Relaxed structures: P-3m1 Ho2O2Se(01-11) on P-421m BaSe3(001)

4 cells of Ho2O2Se(01-11) on 2 of BaSe3(001), with [2-1-10] along [100]; the film is strained by −2.6% and −3.6% in the plane and +2.6% along its normal. The learned potential PET-MAD placed the film on the substrate, for up to three pairs of terminations. DFT then relaxed up to 6 Å on each side of the interface, with the rest of the substrate held and the rest of the film rigid, and the same atoms of each slab alone.

The interface (24 Ba, 56 Ho, 56 O and 100 Se atoms), relaxed in r2SCAN+rVV10:
236
Lattice="7.3075 0 0 0 14.6151 0 0 0 60.48" pbc="T T F"
Se 5.935 2.296 6.71
Se 1.35 5.029 6.72
Se 5.935 9.604 6.71
Se 1.35 12.337 6.72
Se 7.296 3.659 8.1
Se 7.296 10.967 8.1
Ba 7.306 0.019 8.634
Ba 3.65 3.667 8.631
Ba 7.306 7.326 8.634
Ba 3.65 10.975 8.631
Se 3.659 0.01 9.484
Se 3.659 7.317 9.484
Se 2.22 1.436 10.72
Se 5.088 5.875 10.713
Se 2.22 8.744 10.72
Se 5.088 13.183 10.713
Se 5.886 2.237 10.886
Se 1.414 5.074 10.883
Se 5.886 9.545 10.886
Se 1.414 12.381 10.883
Se 0 3.654 12.188
Se 0 10.961 12.188
Ba 0 0 12.912
Ba 3.654 3.654 12.912
Ba 0 7.308 12.912
Ba 3.654 10.961 12.912
Se 3.654 0 13.637
Se 3.654 7.308 13.637
Se 2.256 1.398 14.968
Se 5.051 5.91 14.968
Se 2.256 8.705 14.968
Se 5.051 13.218 14.968
Se 5.91 2.256 15.085
Se 1.397 5.051 15.085
Se 5.91 9.564 15.085
Se 1.397 12.359 15.085
Se 0 3.654 16.416
Se 0 10.961 16.416
Ba 0 0 17.141
Ba 3.654 3.654 17.141
Ba 0 7.308 17.141
Ba 3.654 10.961 17.141
Se 3.654 0 17.865
Se 3.654 7.308 17.865
Se 2.256 1.398 19.197
Se 5.051 5.91 19.197
Se 2.256 8.705 19.197
Se 5.051 13.218 19.197
Se 5.91 2.256 19.313
Se 1.397 5.051 19.313
Se 5.91 9.564 19.313
Se 1.397 12.359 19.313
Se 0 3.654 20.645
Se 0 10.961 20.645
Ba 0 0 21.369
Ba 3.654 3.654 21.369
Ba 0 7.308 21.369
Ba 3.654 10.961 21.369
Se 3.654 0 22.094
Se 3.654 7.308 22.094
Se 2.256 1.398 23.426
Se 5.051 5.91 23.426
Se 2.256 8.705 23.426
Se 5.051 13.218 23.426
Se 5.91 2.256 23.542
Se 1.397 5.051 23.542
Se 5.91 9.564 23.542
Se 1.397 12.359 23.542
Se 0 3.654 24.874
Se 0 10.961 24.874
Ba 0 0 25.598
Ba 3.654 3.654 25.598
Ba 0 7.308 25.598
Ba 3.654 10.961 25.598
Se 3.635 7.328 26.281
Se 3.71 14.586 26.266
Se 2.293 1.356 27.602
Se 5.01 5.91 27.637
Se 2.229 8.71 27.592
Se 5.132 13.158 27.556
Se 1.436 12.411 27.73
Se 5.896 2.207 27.871
Se 1.311 5.131 27.964
Se 5.943 9.487 27.969
Se 0.032 11.059 29.078
Se 7.261 3.632 29.188
Ba 3.583 3.637 29.811
Ba 3.614 10.98 29.83
Ba 0.066 14.563 29.895
Ba 6.849 7.078 30.318
Se 4.003 14.377 30.373
Se 3.348 7.336 30.528
Se 1.831 8.919 31.476
Se 2.552 1.222 31.561
Se 5.292 12.887 31.815
Se 4.342 5.724 32.105
O 6.678 7.707 33.784
O 1.106 0.378 34
O 4.843 0.502 34.001
Se 1.172 3.724 34.079
O 3.042 7.79 34.07
Se 6.676 11.003 34.197
Ho 2.977 1.402 34.532
Se 4.843 3.65 34.471
Ho 1.19 8.724 34.519
Se 3.014 10.988 34.472
Ho 6.655 1.418 34.64
Ho 4.875 8.717 34.584
Ho 6.668 5.817 34.85
Ho 3.029 5.824 34.877
Ho 4.831 13.148 34.851
Ho 1.158 13.103 34.975
O 1.156 6.752 35.661
O 4.891 6.766 35.692
O 3.003 14.072 35.688
O 6.628 14.051 35.743
O 1.157 9.238 36.749
O 2.984 1.942 36.76
O 6.682 1.934 36.801
O 4.866 9.235 36.764
Ho 4.828 2.903 37.545
Ho 3.01 10.203 37.524
Ho 1.186 2.896 37.593
Ho 6.666 10.206 37.578
Se 3.006 5.064 37.694
Se 6.671 5.052 37.701
Se 1.181 12.365 37.74
Se 4.833 12.357 37.711
Ho 4.846 7.247 37.838
Ho 1.18 7.255 37.814
Ho 3.012 14.562 37.828
Ho 6.653 14.55 37.869
O 1.187 0.926 38.619
O 4.826 0.939 38.602
O 3.01 8.241 38.586
O 6.668 8.237 38.612
O 1.183 3.334 39.803
O 4.836 3.334 39.803
O 3.009 10.642 39.803
O 6.663 10.642 39.803
Ho 3.009 4.313 40.603
Ho 6.663 4.313 40.603
Ho 1.183 11.621 40.603
Ho 4.836 11.621 40.603
Se 1.183 6.484 40.715
Se 4.837 6.484 40.715
Se 3.01 13.792 40.715
Se 6.664 13.792 40.715
Ho 1.183 1.347 40.826
Ho 4.837 1.347 40.826
Ho 3.01 8.655 40.826
Ho 6.663 8.655 40.826
O 3.009 2.326 41.625
O 6.663 2.326 41.625
O 1.183 9.633 41.625
O 4.836 9.633 41.625
O 3.009 4.733 42.831
O 6.663 4.733 42.831
O 1.183 12.041 42.831
O 4.836 12.041 42.831
Ho 1.183 5.713 43.63
Ho 4.836 5.713 43.63
Ho 3.009 13.02 43.63
Ho 6.663 13.02 43.63
Se 1.183 0.576 43.742
Se 4.837 0.576 43.742
Se 3.01 7.883 43.742
Se 6.664 7.883 43.742
Ho 3.01 2.746 43.853
Ho 6.663 2.746 43.853
Ho 1.183 10.054 43.853
Ho 4.837 10.054 43.853
O 1.183 3.725 44.653
O 4.836 3.725 44.653
O 3.009 11.033 44.653
O 6.663 11.033 44.653
O 1.183 6.133 45.859
O 4.836 6.133 45.859
O 3.009 13.44 45.859
O 6.663 13.44 45.859
Ho 3.009 7.112 46.658
Ho 6.663 7.112 46.658
Ho 1.183 14.419 46.658
Ho 4.836 14.419 46.658
Se 3.01 1.975 46.77
Se 6.664 1.975 46.77
Se 1.183 9.283 46.77
Se 4.837 9.283 46.77
Ho 1.183 4.145 46.881
Ho 4.837 4.145 46.881
Ho 3.01 11.453 46.881
Ho 6.663 11.453 46.881
O 3.009 5.124 47.681
O 6.663 5.124 47.681
O 1.183 12.432 47.681
O 4.836 12.432 47.681
O 1.184 0.219 48.904
O 4.838 0.219 48.904
O 3.011 7.527 48.904
O 6.665 7.527 48.904
Ho 3.011 1.217 49.672
Ho 6.664 1.217 49.672
Ho 1.184 8.524 49.672
Ho 4.838 8.524 49.672
Se 1.183 3.404 49.791
Se 4.837 3.404 49.791
Se 3.01 10.712 49.791
Se 6.664 10.712 49.791
Ho 3.01 5.561 49.974
Ho 6.663 5.561 49.974
Ho 1.183 12.868 49.974
Ho 4.836 12.868 49.974
O 1.184 6.541 50.781
O 4.837 6.541 50.781
O 3.01 13.848 50.781
O 6.664 13.848 50.781
O 3.01 1.706 51.839
O 6.663 1.706 51.839
O 1.183 9.014 51.839
O 4.837 9.014 51.839
Ho 1.181 2.673 52.624
Ho 4.835 2.673 52.624
Ho 3.008 9.981 52.624
Ho 6.662 9.981 52.624
Ho 1.181 7.074 53.007
Ho 4.835 7.074 53.007
Ho 3.008 14.381 53.007
Ho 6.662 14.381 53.007
Se 3.01 4.794 53.173
Se 6.663 4.794 53.173
Se 1.183 12.101 53.173
Se 4.837 12.101 53.173
O 1.181 0.782 53.669
O 4.835 0.782 53.669
O 3.008 8.09 53.669
O 6.662 8.09 53.669

The strained slab of P-3m1 Ho2O2Se(01-11) alone (56 Ho, 56 O and 28 Se atoms), relaxed in r2SCAN+rVV10:
140
Lattice="7.3075 0 0 0 14.6151 0 0 0 33.6" pbc="T T F"
O 1.188 0.363 6.974
O 4.842 0.363 6.974
O 3.015 7.671 6.974
O 6.669 7.671 6.974
Se 1.189 3.645 7.457
Se 4.842 3.645 7.458
Se 3.015 10.952 7.458
Se 6.669 10.953 7.457
Ho 3.015 1.359 7.616
Ho 6.669 1.36 7.616
Ho 1.188 8.667 7.616
Ho 4.842 8.667 7.616
Ho 3.015 5.775 7.995
Ho 6.669 5.775 7.995
Ho 1.188 13.083 7.995
Ho 4.842 13.083 7.995
O 1.189 6.737 8.767
O 4.842 6.737 8.767
O 3.015 14.045 8.767
O 6.669 14.045 8.767
O 3.015 1.899 9.818
O 6.669 1.899 9.817
O 1.188 9.206 9.818
O 4.843 9.206 9.818
Ho 1.189 2.879 10.597
Ho 4.842 2.879 10.596
Ho 3.015 10.187 10.596
Ho 6.669 10.187 10.596
Se 3.015 5.042 10.789
Se 6.669 5.042 10.789
Se 1.189 12.349 10.789
Se 4.842 12.349 10.789
Ho 1.189 7.237 10.909
Ho 4.842 7.237 10.909
Ho 3.015 14.544 10.909
Ho 6.669 14.544 10.909
O 1.189 0.921 11.665
O 4.843 0.921 11.665
O 3.016 8.229 11.665
O 6.669 8.228 11.665
O 1.189 3.32 12.864
O 4.842 3.32 12.864
O 3.015 10.628 12.864
O 6.669 10.628 12.864
Ho 3.015 4.3 13.663
Ho 6.669 4.3 13.663
Ho 1.189 11.607 13.663
Ho 4.842 11.607 13.663
Se 1.189 6.47 13.775
Se 4.843 6.47 13.775
Se 3.016 13.778 13.775
Se 6.67 13.778 13.775
Ho 1.189 1.333 13.886
Ho 4.843 1.333 13.886
Ho 3.016 8.641 13.886
Ho 6.67 8.641 13.886
O 3.015 2.312 14.686
O 6.669 2.312 14.686
O 1.189 9.62 14.686
O 4.842 9.62 14.686
O 3.015 4.719 15.892
O 6.669 4.719 15.892
O 1.189 12.027 15.892
O 4.842 12.027 15.892
Ho 1.189 5.699 16.691
Ho 4.842 5.699 16.691
Ho 3.015 13.006 16.691
Ho 6.669 13.006 16.691
Se 1.189 0.562 16.803
Se 4.843 0.562 16.803
Se 3.016 7.869 16.803
Se 6.67 7.869 16.803
Ho 3.016 2.732 16.914
Ho 6.67 2.732 16.914
Ho 1.189 10.04 16.914
Ho 4.843 10.04 16.914
O 1.189 3.711 17.714
O 4.842 3.711 17.714
O 3.015 11.019 17.714
O 6.669 11.019 17.714
O 1.189 6.119 18.919
O 4.842 6.119 18.919
O 3.015 13.426 18.919
O 6.669 13.426 18.919
Ho 3.015 7.098 19.719
Ho 6.669 7.098 19.719
Ho 1.189 14.406 19.719
Ho 4.842 14.406 19.719
Se 3.016 1.961 19.831
Se 6.67 1.961 19.831
Se 1.189 9.269 19.831
Se 4.843 9.269 19.831
Ho 1.189 4.131 19.942
Ho 4.843 4.131 19.942
Ho 3.016 11.439 19.942
Ho 6.67 11.439 19.942
O 3.015 5.11 20.741
O 6.669 5.11 20.741
O 1.189 12.418 20.741
O 4.842 12.418 20.741
O 1.19 0.205 21.965
O 4.844 0.205 21.965
O 3.017 7.513 21.965
O 6.671 7.513 21.965
Ho 3.017 1.203 22.733
Ho 6.67 1.203 22.733
Ho 1.19 8.51 22.733
Ho 4.844 8.51 22.733
Se 1.19 3.39 22.851
Se 4.843 3.39 22.851
Se 3.016 10.698 22.851
Se 6.67 10.698 22.851
Ho 3.016 5.547 23.035
Ho 6.669 5.547 23.035
Ho 1.189 12.854 23.035
Ho 4.843 12.854 23.035
O 1.19 6.527 23.842
O 4.843 6.527 23.842
O 3.017 13.835 23.842
O 6.67 13.835 23.842
O 3.016 1.692 24.9
O 6.67 1.692 24.9
O 1.189 9 24.9
O 4.843 9 24.9
Ho 1.187 2.66 25.684
Ho 4.841 2.66 25.684
Ho 3.014 9.967 25.684
Ho 6.668 9.967 25.684
Ho 1.188 7.06 26.067
Ho 4.841 7.06 26.067
Ho 3.014 14.367 26.067
Ho 6.668 14.367 26.067
Se 3.016 4.78 26.234
Se 6.67 4.78 26.234
Se 1.189 12.088 26.234
Se 4.843 12.088 26.234
O 1.187 0.768 26.73
O 4.841 0.768 26.73
O 3.014 8.076 26.73
O 6.668 8.076 26.73
